Relaxed structures from a DFT study of a 5-layer stack of MoS2 in AbA BcB AbA CaC AbA stacking; sites lettered from the bottom, anions in capitals

They can include metastable forms, forms that only their symmetry keeps from distorting, and reference structures, such as a clean host or a free molecule. Many lattices were held, and may come from another functional.

A free-standing sheet (5 Mo and 10 S atoms), relaxed in r2SCAN+rVV10:
15
Lattice="2.7463 -1.5856 0 2.7463 1.5856 0 0 0 43" pbc="T T F"
S 0 0 7.513
Mo 1.831 0 9.071
S 0 0 10.63
S 1.831 0 13.732
Mo 3.662 0 15.29
S 1.831 0 16.848
S 0 0 19.941
Mo 1.831 0 21.5
S 0 0 23.058
S 3.662 0 26.151
Mo 0 0 27.71
S 3.662 0 29.268
S 0 0 32.371
Mo 1.831 0 33.929
S 0 0 35.488

A free-standing sheet (5 Mo and 10 S atoms), relaxed in rev-vdW-DF2:
15
Lattice="2.7394 -1.5816 0 2.7394 1.5816 0 0 0 43" pbc="T T F"
S 0 0 7.605
Mo 1.826 0 9.176
S 0 0 10.749
S 1.826 0 13.767
Mo 3.653 0 15.339
S 1.826 0 16.91
S 0 0 19.927
Mo 1.826 0 21.5
S 0 0 23.071
S 3.653 0 26.089
Mo 0 0 27.661
S 3.653 0 29.233
S 0 0 32.253
Mo 1.826 0 33.824
S 0 0 35.396

A free-standing sheet (5 Mo and 10 S atoms), relaxed in optB86b-vdW:
15
Lattice="2.7376 -1.5805 0 2.7376 1.5805 0 0 0 43" pbc="T T F"
S 0 0 7.57
Mo 1.825 0 9.141
S 0 0 10.714
S 1.825 0 13.749
Mo 3.65 0 15.321
S 1.825 0 16.893
S 0 0 19.927
Mo 1.825 0 21.5
S 0 0 23.072
S 3.65 0 26.106
Mo 0 0 27.679
S 3.65 0 29.251
S 0 0 32.287
Mo 1.825 0 33.859
S 0 0 35.431

A free-standing sheet (5 Mo and 10 S atoms), relaxed in LDA:
15
Lattice="2.7023 -1.5602 0 2.7023 1.5602 0 0 0 43" pbc="T T F"
S 0 0 7.921
Mo 1.802 0 9.477
S 0 0 11.036
S 1.802 0 13.926
Mo 3.603 0 15.484
S 1.802 0 17.042
S 0 0 19.94
Mo 1.802 0 21.5
S 0 0 23.057
S 3.603 0 25.957
Mo 0 0 27.515
S 3.603 0 29.074
S 0 0 31.965
Mo 1.802 0 33.523
S 0 0 35.081
